Relaxed structures from a DFT study of Rh on Cu's site at the top of the slip by 1/2[1-10] on (110) in Cu (Fm-3m)

They can include metastable forms and reference structures, such as a clean host or a free molecule. Learned potentials proposed many of the starting structures, and made any amorphous part.

A guest at one site (Cu135Rh), relaxed in r2SCAN with the slip held:
136
Lattice="5.0568 -7.1514 0 5.0568 7.1514 0 0 -1.7878 21.5596" pbc="T T T"
Cu 3.792 -5.363 0.713
Cu 6.321 -5.363 0.713
Cu 1.265 -1.789 0.711
Cu 3.793 -1.788 0.712
Cu 6.321 -1.788 0.712
Cu 8.849 -1.789 0.711
Cu 3.793 1.788 0.709
Cu 6.321 1.788 0.709
Cu 5.057 -7.152 1.971
Cu 2.528 -3.576 1.974
Cu 5.057 -3.575 1.974
Cu 7.585 -3.576 1.974
Cu 2.528 0 1.974
Cu 5.057 0 1.973
Cu 7.586 0 1.974
Cu 5.057 3.576 1.971
Cu 3.793 -5.364 3.236
Cu 6.32 -5.364 3.236
Cu 1.263 -1.787 3.234
Cu 3.792 -1.788 3.236
Cu 6.321 -1.788 3.236
Cu 8.85 -1.787 3.234
Cu 3.793 1.788 3.234
Cu 6.321 1.788 3.234
Cu 5.057 -7.152 4.495
Cu 2.528 -3.575 4.494
Cu 5.057 -3.576 4.495
Cu 7.586 -3.575 4.494
Cu 2.528 0 4.495
Cu 5.057 -0.001 4.495
Cu 7.585 0 4.495
Cu 5.057 3.576 4.492
Cu 3.791 -5.366 5.759
Cu 6.322 -5.366 5.759
Cu 1.266 -1.785 5.759
Cu 3.793 -1.788 5.762
Cu 6.321 -1.788 5.762
Cu 8.848 -1.785 5.759
Cu 3.793 1.788 5.759
Cu 6.321 1.788 5.759
Cu 5.057 -7.151 7.011
Cu 2.529 -3.576 7.008
Cu 5.057 -3.581 7.002
Cu 7.585 -3.576 7.008
Cu 2.534 0 7.006
Cu 5.057 0 7.012
Cu 7.579 0 7.006
Cu 5.057 3.582 6.998
Cu 3.78 -5.361 8.307
Cu 6.334 -5.361 8.307
Cu 1.277 -1.791 8.305
Cu 3.799 -1.798 8.314
Cu 6.315 -1.798 8.314
Cu 8.837 -1.791 8.305
Cu 3.798 1.799 8.311
Cu 6.315 1.799 8.311
Cu 2.528 -3.575 9.481
Cu 5.057 -3.586 9.461
Cu 7.585 -3.575 9.481
Cu 2.584 0 9.468
Cu 5.057 0 9.47
Cu 7.529 0 9.468
Cu 5.057 3.586 9.457
Rh 5.057 -7.154 9.594
Cu 2.497 -1.784 10.971
Cu 5.057 -1.793 10.962
Cu 7.616 -1.784 10.971
Cu 2.497 1.784 10.97
Cu 5.057 1.795 10.959
Cu 7.617 1.784 10.97
Cu 5.057 -5.261 11.064
Cu 5.057 5.257 11.064
Cu 1.244 -0.001 12.133
Cu 3.786 0.001 12.116
Cu 6.328 0.001 12.116
Cu 8.87 -0.001 12.133
Cu 3.777 -3.534 12.166
Cu 6.336 -3.534 12.166
Cu 3.775 3.533 12.165
Cu 6.339 3.533 12.165
Cu 2.519 -1.775 13.449
Cu 5.057 -1.768 13.446
Cu 7.595 -1.775 13.449
Cu 2.517 1.775 13.448
Cu 5.057 1.769 13.443
Cu 7.596 1.775 13.448
Cu 5.057 -5.35 13.474
Cu 5.057 5.35 13.473
Cu 3.791 -3.567 14.701
Cu 6.322 -3.567 14.701
Cu 1.258 0 14.699
Cu 3.789 0.001 14.691
Cu 6.325 0.001 14.691
Cu 8.855 0 14.699
Cu 3.79 3.567 14.699
Cu 6.323 3.567 14.699
Cu 5.057 -5.361 15.972
Cu 2.526 -1.786 15.963
Cu 5.057 -1.783 15.961
Cu 7.588 -1.786 15.963
Cu 2.525 1.786 15.963
Cu 5.057 1.784 15.96
Cu 7.588 1.786 15.963
Cu 5.057 5.36 15.97
Cu 3.793 -3.572 17.223
Cu 6.321 -3.572 17.223
Cu 1.265 0 17.225
Cu 3.791 0 17.219
Cu 6.322 0 17.219
Cu 8.849 0 17.225
Cu 3.792 3.573 17.222
Cu 6.321 3.573 17.222
Cu 5.057 -5.363 18.486
Cu 2.528 -1.789 18.486
Cu 5.057 -1.787 18.485
Cu 7.586 -1.789 18.486
Cu 2.528 1.789 18.486
Cu 5.057 1.787 18.483
Cu 7.586 1.789 18.486
Cu 5.057 5.363 18.485
Cu 3.793 -3.576 19.748
Cu 6.321 -3.576 19.748
Cu 1.263 0 19.749
Cu 3.792 0 19.744
Cu 6.322 0 19.744
Cu 8.85 0 19.749
Cu 3.793 3.576 19.747
Cu 6.321 3.576 19.747
Cu 5.057 -5.363 21.01
Cu 2.528 -1.788 21.01
Cu 5.057 -1.787 21.009
Cu 7.585 -1.788 21.01
Cu 2.528 1.788 21.009
Cu 5.057 1.787 21.007
Cu 7.585 1.788 21.009
Cu 5.057 5.363 21.009

A guest at one site (Cu135Rh), relaxed in r2SCAN with the slip held:
136
Lattice="5.0568 -7.1514 0 5.0568 7.1514 0 0 -1.7878 21.5596" pbc="T T T"
Cu 3.794 -5.363 0.714
Cu 6.321 -5.363 0.709
Cu 1.264 -1.789 0.71
Cu 3.792 -1.788 0.711
Cu 6.321 -1.787 0.712
Cu 8.85 -1.788 0.711
Cu 3.791 1.788 0.714
Cu 6.321 1.788 0.712
Cu 5.058 -7.151 1.973
Cu 2.528 -3.577 1.974
Cu 5.058 -3.576 1.974
Cu 7.584 -3.576 1.974
Cu 2.528 0 1.973
Cu 5.057 0.001 1.975
Cu 7.585 0.001 1.975
Cu 5.057 3.574 1.974
Cu 3.794 -5.364 3.242
Cu 6.321 -5.364 3.237
Cu 1.264 -1.788 3.237
Cu 3.792 -1.787 3.234
Cu 6.321 -1.788 3.239
Cu 8.85 -1.787 3.234
Cu 3.791 1.788 3.242
Cu 6.321 1.787 3.239
Cu 5.056 -7.15 4.497
Cu 2.53 -3.578 4.497
Cu 5.056 -3.577 4.496
Cu 7.586 -3.577 4.496
Cu 2.529 0.001 4.497
Cu 5.056 0.003 4.498
Cu 7.586 0.003 4.498
Cu 5.056 3.573 4.497
Cu 3.791 -5.364 5.775
Cu 6.321 -5.363 5.761
Cu 1.264 -1.79 5.76
Cu 3.793 -1.788 5.757
Cu 6.321 -1.785 5.762
Cu 8.849 -1.788 5.757
Cu 3.795 1.788 5.775
Cu 6.321 1.788 5.768
Cu 5.046 -7.163 7.01
Cu 2.526 -3.575 7.011
Cu 5.046 -3.565 7.01
Cu 7.596 -3.565 7.01
Cu 2.54 -0.012 7.01
Cu 5.06 0 7.013
Cu 7.582 0 7.013
Cu 5.059 3.576 7.011
Cu 1.264 -1.78 8.31
Cu 3.793 -1.788 8.304
Cu 6.321 -1.795 8.312
Cu 8.849 -1.788 8.304
Cu 6.321 1.788 8.325
Cu 3.767 -5.363 8.35
Rh 6.321 -5.365 8.359
Cu 3.818 1.788 8.35
Cu 5.024 -7.199 9.513
Cu 2.513 -3.561 9.477
Cu 5.025 -3.529 9.511
Cu 7.617 -3.529 9.511
Cu 2.562 -0.048 9.513
Cu 5.072 -0.014 9.479
Cu 7.57 -0.014 9.479
Cu 5.072 3.59 9.477
Cu 5.07 -5.364 10.954
Cu 2.535 -1.815 11.009
Cu 5.052 -1.762 11.009
Cu 7.59 -1.762 11.009
Cu 2.515 1.787 10.954
Cu 5.048 1.789 10.963
Cu 7.594 1.789 10.963
Cu 5.05 5.337 11.009
Cu 3.802 -3.587 12.142
Cu 6.321 -3.572 12.123
Cu 1.264 -0.005 12.124
Cu 3.784 0.012 12.143
Cu 6.321 0.018 12.146
Cu 8.857 0.012 12.143
Cu 3.783 3.564 12.142
Cu 6.321 3.559 12.145
Cu 5.063 -5.364 13.436
Cu 2.522 1.787 13.436
Cu 5.054 1.788 13.443
Cu 7.588 1.788 13.443
Cu 2.528 -1.788 13.453
Cu 5.058 -1.787 13.454
Cu 7.584 -1.787 13.454
Cu 5.058 5.363 13.453
Cu 3.793 -3.578 14.692
Cu 6.321 -3.578 14.689
Cu 1.264 0.002 14.688
Cu 3.792 0.002 14.693
Cu 6.321 0.003 14.694
Cu 8.85 0.002 14.693
Cu 3.792 3.574 14.692
Cu 6.321 3.573 14.693
Cu 5.055 -5.364 15.956
Cu 2.529 -1.788 15.96
Cu 5.057 -1.787 15.961
Cu 7.584 -1.787 15.961
Cu 2.53 1.788 15.956
Cu 5.056 1.787 15.959
Cu 7.586 1.787 15.959
Cu 5.057 5.363 15.96
Cu 3.793 -3.575 17.22
Cu 6.321 -3.577 17.216
Cu 1.264 0.002 17.215
Cu 3.792 0 17.22
Cu 6.321 -0.001 17.221
Cu 8.85 0 17.22
Cu 3.793 3.576 17.22
Cu 6.321 3.576 17.218
Cu 5.058 -5.363 18.482
Cu 2.528 -1.787 18.482
Cu 5.057 -1.789 18.483
Cu 7.585 -1.789 18.483
Cu 2.528 1.788 18.482
Cu 5.057 1.788 18.481
Cu 7.585 1.788 18.481
Cu 5.057 5.365 18.482
Cu 3.792 -3.576 19.746
Cu 6.321 -3.576 19.746
Cu 1.264 0.001 19.744
Cu 3.792 0 19.747
Cu 6.321 -0.001 19.747
Cu 8.849 0 19.747
Cu 3.793 3.576 19.746
Cu 6.321 3.576 19.744
Cu 5.056 -5.363 21.008
Cu 2.528 -1.788 21.008
Cu 5.056 -1.788 21.008
Cu 7.586 -1.788 21.008
Cu 2.529 1.789 21.008
Cu 5.057 1.788 21.008
Cu 7.585 1.788 21.008
Cu 5.057 5.363 21.008

A guest at one site (Cu135Rh), relaxed in r2SCAN with the slip held:
136
Lattice="5.0568 -7.1514 0 5.0568 7.1514 0 0 -1.7878 21.5596" pbc="T T T"
Cu 3.793 -5.362 0.707
Cu 6.32 -5.362 0.707
Cu 1.264 -1.788 0.706
Cu 3.793 -1.786 0.711
Cu 6.321 -1.786 0.711
Cu 8.85 -1.788 0.706
Cu 3.793 1.786 0.71
Cu 6.32 1.786 0.71
Cu 5.057 -7.151 1.959
Cu 2.528 -3.575 1.969
Cu 5.057 -3.574 1.973
Cu 7.586 -3.575 1.969
Cu 2.528 0 1.974
Cu 5.057 -0.001 1.978
Cu 7.586 0 1.974
Cu 5.057 3.574 1.971
Cu 3.791 -5.363 3.229
Cu 6.322 -5.363 3.229
Cu 1.265 -1.788 3.23
Cu 3.792 -1.787 3.24
Cu 6.322 -1.787 3.24
Cu 8.848 -1.788 3.23
Cu 3.792 1.786 3.238
Cu 6.322 1.786 3.238
Cu 5.057 -7.15 4.463
Cu 2.528 -3.576 4.493
Cu 5.057 -3.573 4.495
Cu 7.585 -3.576 4.493
Cu 2.532 0 4.501
Cu 5.057 0 4.505
Cu 7.582 0 4.501
Cu 5.057 3.574 4.493
Cu 3.778 -5.345 5.752
Cu 6.336 -5.345 5.752
Cu 1.279 -1.806 5.753
Cu 3.798 -1.796 5.771
Cu 6.316 -1.796 5.771
Cu 8.834 -1.806 5.753
Cu 3.798 1.795 5.769
Cu 6.316 1.795 5.769
Rh 5.057 -7.152 7.025
Cu 2.528 -3.576 7.024
Cu 5.057 -3.588 7.022
Cu 7.585 -3.576 7.024
Cu 2.558 0 7.019
Cu 5.057 0 7.019
Cu 7.555 0 7.019
Cu 5.057 3.587 7.02
Cu 3.796 -1.795 8.332
Cu 6.317 -1.795 8.332
Cu 3.796 1.795 8.33
Cu 6.317 1.795 8.33
Cu 3.781 -5.356 8.354
Cu 6.333 -5.356 8.354
Cu 1.276 -1.796 8.355
Cu 8.837 -1.796 8.355
Cu 5.057 -7.152 9.546
Cu 2.529 -3.576 9.498
Cu 5.057 -3.572 9.491
Cu 7.585 -3.576 9.498
Cu 2.546 0 9.487
Cu 5.057 0 9.481
Cu 7.567 0 9.487
Cu 5.057 3.572 9.489
Cu 5.057 -5.346 10.993
Cu 2.523 -1.785 10.982
Cu 5.057 -1.784 10.981
Cu 7.59 -1.785 10.982
Cu 2.522 1.785 10.982
Cu 5.057 1.784 10.98
Cu 7.591 1.785 10.982
Cu 5.057 5.345 10.993
Cu 3.792 -3.571 12.141
Cu 6.322 -3.571 12.141
Cu 1.256 0 12.136
Cu 3.79 0.001 12.133
Cu 6.324 0.001 12.133
Cu 8.857 0 12.136
Cu 3.791 3.571 12.14
Cu 6.323 3.571 12.14
Cu 2.527 -1.786 13.444
Cu 5.057 -1.784 13.445
Cu 7.587 -1.786 13.444
Cu 2.527 1.786 13.445
Cu 5.057 1.785 13.444
Cu 7.587 1.786 13.445
Cu 5.057 -5.362 13.452
Cu 5.057 5.362 13.451
Cu 3.793 -3.573 14.691
Cu 6.321 -3.573 14.691
Cu 1.265 0 14.691
Cu 3.792 0 14.688
Cu 6.321 0 14.688
Cu 8.848 0 14.691
Cu 3.792 3.574 14.69
Cu 6.322 3.574 14.69
Cu 5.057 -5.363 15.959
Cu 2.528 -1.788 15.959
Cu 5.057 -1.788 15.959
Cu 7.586 -1.788 15.959
Cu 2.528 1.788 15.958
Cu 5.057 1.787 15.956
Cu 7.586 1.788 15.958
Cu 5.057 5.364 15.956
Cu 3.793 -3.576 17.218
Cu 6.321 -3.576 17.218
Cu 1.263 0 17.218
Cu 3.792 0 17.214
Cu 6.321 0 17.214
Cu 8.85 0 17.218
Cu 3.793 3.576 17.216
Cu 6.32 3.576 17.216
Cu 5.057 -5.363 18.482
Cu 2.528 -1.788 18.481
Cu 5.057 -1.788 18.482
Cu 7.585 -1.788 18.481
Cu 2.529 1.788 18.481
Cu 5.057 1.787 18.479
Cu 7.585 1.788 18.481
Cu 5.057 5.364 18.478
Cu 3.792 -3.575 19.745
Cu 6.322 -3.575 19.745
Cu 1.264 0.001 19.743
Cu 3.792 0 19.742
Cu 6.321 0 19.742
Cu 8.849 0.001 19.743
Cu 3.793 3.574 19.742
Cu 6.321 3.574 19.742
Cu 5.057 -5.362 21.007
Cu 2.527 -1.788 21.008
Cu 5.057 -1.788 21.007
Cu 7.587 -1.788 21.008
Cu 2.529 1.788 21.006
Cu 5.057 1.786 21.005
Cu 7.585 1.788 21.006
Cu 5.057 5.364 20.999

A guest at one site (Cu135Rh), relaxed in r2SCAN with the slip held:
136
Lattice="5.0568 -7.1514 0 5.0568 7.1514 0 0 -1.7878 21.5596" pbc="T T T"
Cu 3.762 -5.363 0.715
Rh 6.321 -5.364 0.715
Cu 1.264 -1.784 0.714
Cu 3.793 -1.788 0.715
Cu 6.321 -1.792 0.715
Cu 8.849 -1.788 0.715
Cu 3.823 1.788 0.715
Cu 6.321 1.788 0.714
Cu 5.042 -7.171 1.998
Cu 2.524 -3.571 1.983
Cu 5.043 -3.557 1.997
Cu 7.599 -3.557 1.997
Cu 2.543 -0.019 1.998
Cu 5.061 -0.005 1.984
Cu 7.581 -0.005 1.984
Cu 5.061 3.581 1.983
Cu 3.79 -5.363 3.248
Cu 3.795 1.788 3.248
Cu 6.321 1.788 3.245
Cu 6.321 -5.364 3.28
Cu 1.264 -1.791 3.254
Cu 3.793 -1.788 3.256
Cu 6.321 -1.785 3.255
Cu 8.849 -1.788 3.256
Cu 5.056 -7.153 4.518
Cu 2.529 -3.577 4.51
Cu 5.055 -3.575 4.517
Cu 7.587 -3.575 4.517
Cu 2.53 -0.001 4.518
Cu 5.056 0.001 4.511
Cu 7.586 0.001 4.511
Cu 5.056 3.575 4.51
Cu 3.793 -5.364 5.778
Cu 6.321 -5.364 5.789
Cu 1.264 -1.789 5.78
Cu 3.793 -1.788 5.783
Cu 6.321 -1.786 5.781
Cu 8.849 -1.788 5.783
Cu 3.792 1.788 5.778
Cu 6.321 1.789 5.776
Cu 5.057 -7.152 7.027
Cu 2.528 -3.577 7.024
Cu 5.057 -3.575 7.027
Cu 7.585 -3.575 7.027
Cu 2.528 -0.001 7.027
Cu 5.058 0.001 7.025
Cu 7.584 0.001 7.025
Cu 5.057 3.575 7.024
Cu 3.793 -5.364 8.331
Cu 6.321 -5.364 8.338
Cu 1.264 -1.788 8.334
Cu 3.793 -1.788 8.333
Cu 6.321 -1.787 8.335
Cu 8.849 -1.788 8.333
Cu 3.792 1.788 8.331
Cu 6.321 1.788 8.333
Cu 5.056 -7.151 9.488
Cu 2.529 -3.575 9.487
Cu 5.056 -3.576 9.489
Cu 7.586 -3.576 9.489
Cu 2.529 0 9.488
Cu 5.057 0 9.488
Cu 7.585 0 9.488
Cu 5.056 3.576 9.487
Cu 5.059 -5.364 10.976
Cu 2.527 -1.787 10.975
Cu 5.058 -1.788 10.975
Cu 7.584 -1.788 10.975
Cu 2.527 1.788 10.976
Cu 5.056 1.788 10.973
Cu 7.586 1.788 10.973
Cu 5.058 5.364 10.975
Cu 3.792 -3.575 12.129
Cu 6.321 -3.575 12.131
Cu 1.264 0 12.13
Cu 3.793 0 12.13
Cu 6.321 0 12.13
Cu 8.849 0 12.13
Cu 3.793 3.576 12.129
Cu 6.321 3.575 12.128
Cu 5.057 -5.363 13.438
Cu 2.528 -1.789 13.437
Cu 5.056 -1.787 13.438
Cu 7.585 -1.787 13.438
Cu 2.529 1.788 13.438
Cu 5.057 1.788 13.437
Cu 7.585 1.788 13.437
Cu 5.057 5.363 13.437
Cu 3.792 -3.576 14.683
Cu 6.321 -3.575 14.683
Cu 1.264 0 14.679
Cu 3.791 0 14.684
Cu 6.321 0 14.683
Cu 8.851 0 14.684
Cu 3.793 3.576 14.683
Cu 6.321 3.575 14.681
Cu 5.057 -5.363 15.949
Cu 2.528 -1.788 15.948
Cu 2.528 1.789 15.949
Cu 5.057 5.363 15.948
Cu 5.057 -1.787 15.951
Cu 7.585 -1.787 15.951
Cu 5.057 1.787 15.95
Cu 7.584 1.787 15.95
Cu 3.792 -3.575 17.207
Cu 6.321 -3.574 17.211
Cu 1.264 0 17.201
Cu 3.792 0 17.211
Cu 6.321 -0.001 17.213
Cu 8.85 0 17.211
Cu 3.793 3.576 17.207
Cu 6.321 3.574 17.209
Cu 5.055 -5.362 18.469
Cu 2.53 -1.789 18.469
Cu 5.056 -1.786 18.476
Cu 7.586 -1.786 18.476
Cu 2.53 1.789 18.469
Cu 5.056 1.786 18.475
Cu 7.586 1.786 18.475
Cu 5.055 5.363 18.469
Cu 3.793 -3.576 19.734
Cu 6.321 -3.572 19.736
Cu 1.264 0.001 19.711
Cu 3.795 0 19.742
Cu 6.321 0 19.745
Cu 8.847 0 19.742
Cu 3.792 3.575 19.734
Cu 6.321 3.573 19.735
Cu 5.043 -5.344 20.991
Cu 2.542 -1.807 20.992
Cu 5.061 -1.793 21.007
Cu 7.581 -1.793 21.007
Cu 2.542 1.807 20.991
Cu 5.061 1.793 21.005
Cu 7.581 1.793 21.005
Cu 5.043 5.345 20.992

A guest at one site (Cu135Rh), relaxed in r2SCAN with the slip held:
136
Lattice="5.0568 -7.1514 0 5.0568 7.1514 0 0 -1.7878 21.5596" pbc="T T T"
Cu 3.779 -5.383 0.733
Cu 6.335 -5.383 0.733
Cu 1.26 -1.783 0.718
Cu 3.779 -1.769 0.733
Cu 6.335 -1.769 0.733
Cu 8.854 -1.783 0.718
Cu 3.797 1.783 0.719
Cu 6.317 1.783 0.719
Cu 5.057 -7.155 1.988
Cu 2.526 -3.575 1.983
Cu 5.057 -3.576 2.015
Cu 7.588 -3.575 1.983
Cu 2.529 0 1.991
Cu 5.057 0.003 1.99
Cu 7.585 0 1.991
Cu 5.057 3.576 1.98
Cu 1.265 -1.789 3.25
Cu 8.849 -1.789 3.25
Cu 3.792 -5.364 3.257
Cu 6.322 -5.364 3.257
Cu 3.791 -1.787 3.256
Cu 6.322 -1.787 3.256
Cu 3.792 1.789 3.251
Cu 6.322 1.789 3.251
Cu 5.057 -7.153 4.511
Cu 2.529 -3.576 4.51
Cu 5.057 -3.576 4.521
Cu 7.585 -3.576 4.51
Cu 2.529 0 4.514
Cu 5.057 0.001 4.512
Cu 7.585 0 4.514
Cu 5.057 3.576 4.508
Cu 3.793 -5.364 5.781
Cu 6.32 -5.364 5.781
Cu 1.264 -1.789 5.778
Cu 3.793 -1.788 5.781
Cu 6.32 -1.788 5.781
Cu 8.85 -1.789 5.778
Cu 3.793 1.789 5.779
Cu 6.321 1.789 5.779
Cu 5.057 -7.152 7.024
Cu 2.53 -3.576 7.023
Cu 5.057 -3.575 7.029
Cu 7.584 -3.576 7.023
Cu 2.529 0 7.024
Cu 5.057 0.001 7.025
Cu 7.585 0 7.024
Cu 5.057 3.575 7.023
Cu 3.793 -5.364 8.333
Cu 6.321 -5.364 8.333
Cu 1.265 -1.788 8.332
Cu 3.793 -1.787 8.334
Cu 6.321 -1.787 8.334
Cu 8.849 -1.788 8.332
Cu 3.792 1.788 8.333
Cu 6.321 1.788 8.333
Cu 5.057 -7.152 9.485
Cu 2.528 -3.576 9.486
Cu 5.057 -3.575 9.488
Cu 7.586 -3.576 9.486
Cu 2.529 0 9.486
Cu 5.057 0.001 9.488
Cu 7.585 0 9.486
Cu 5.057 3.575 9.485
Cu 5.057 -5.364 10.972
Cu 2.528 -1.788 10.974
Cu 5.057 -1.787 10.975
Cu 7.586 -1.788 10.974
Cu 2.529 1.788 10.974
Cu 5.057 1.788 10.975
Cu 7.585 1.788 10.974
Cu 5.057 5.363 10.972
Cu 3.793 -3.575 12.127
Cu 6.321 -3.575 12.127
Cu 1.264 -0.001 12.127
Cu 3.792 0 12.129
Cu 6.321 0 12.129
Cu 8.85 -0.001 12.127
Cu 3.792 3.576 12.128
Cu 6.321 3.576 12.128
Cu 5.057 -5.364 13.432
Cu 2.528 -1.788 13.436
Cu 5.057 -1.787 13.436
Cu 7.585 -1.788 13.436
Cu 2.527 1.788 13.437
Cu 5.057 1.788 13.438
Cu 7.586 1.788 13.437
Cu 5.057 5.363 13.435
Cu 3.793 -3.575 14.679
Cu 6.32 -3.575 14.679
Cu 1.264 0 14.679
Cu 3.793 0.001 14.682
Cu 6.321 0.001 14.682
Cu 8.85 0 14.679
Cu 3.793 3.574 14.681
Cu 6.321 3.574 14.681
Cu 5.057 -5.364 15.94
Cu 2.528 -1.787 15.946
Cu 5.057 -1.786 15.95
Cu 7.585 -1.787 15.946
Cu 2.528 1.788 15.95
Cu 7.586 1.788 15.95
Cu 5.057 5.362 15.948
Cu 5.057 1.787 15.953
Cu 3.792 -3.575 17.203
Cu 6.322 -3.575 17.203
Cu 1.265 -0.001 17.204
Cu 3.792 0.001 17.211
Cu 6.322 0.001 17.211
Cu 8.848 -0.001 17.204
Cu 3.792 3.574 17.209
Cu 6.322 3.574 17.209
Cu 5.057 -5.363 18.445
Cu 2.528 -1.788 18.47
Cu 5.057 -1.784 18.472
Cu 7.585 -1.788 18.47
Cu 2.531 1.787 18.477
Cu 5.057 1.788 18.48
Cu 7.583 1.787 18.477
Cu 5.057 5.361 18.471
Cu 3.779 -3.557 19.727
Cu 6.335 -3.557 19.727
Cu 1.278 -0.019 19.728
Cu 3.797 -0.005 19.743
Cu 6.316 -0.005 19.743
Cu 8.835 -0.019 19.728
Cu 3.797 3.58 19.741
Cu 6.317 3.58 19.741
Rh 5.057 -5.364 21.01
Cu 2.528 -1.788 21.01
Cu 5.057 -1.792 21.011
Cu 7.585 -1.788 21.01
Cu 2.559 1.788 21.01
Cu 5.057 1.788 21.01
Cu 7.555 1.788 21.01
Cu 5.057 5.367 21.009
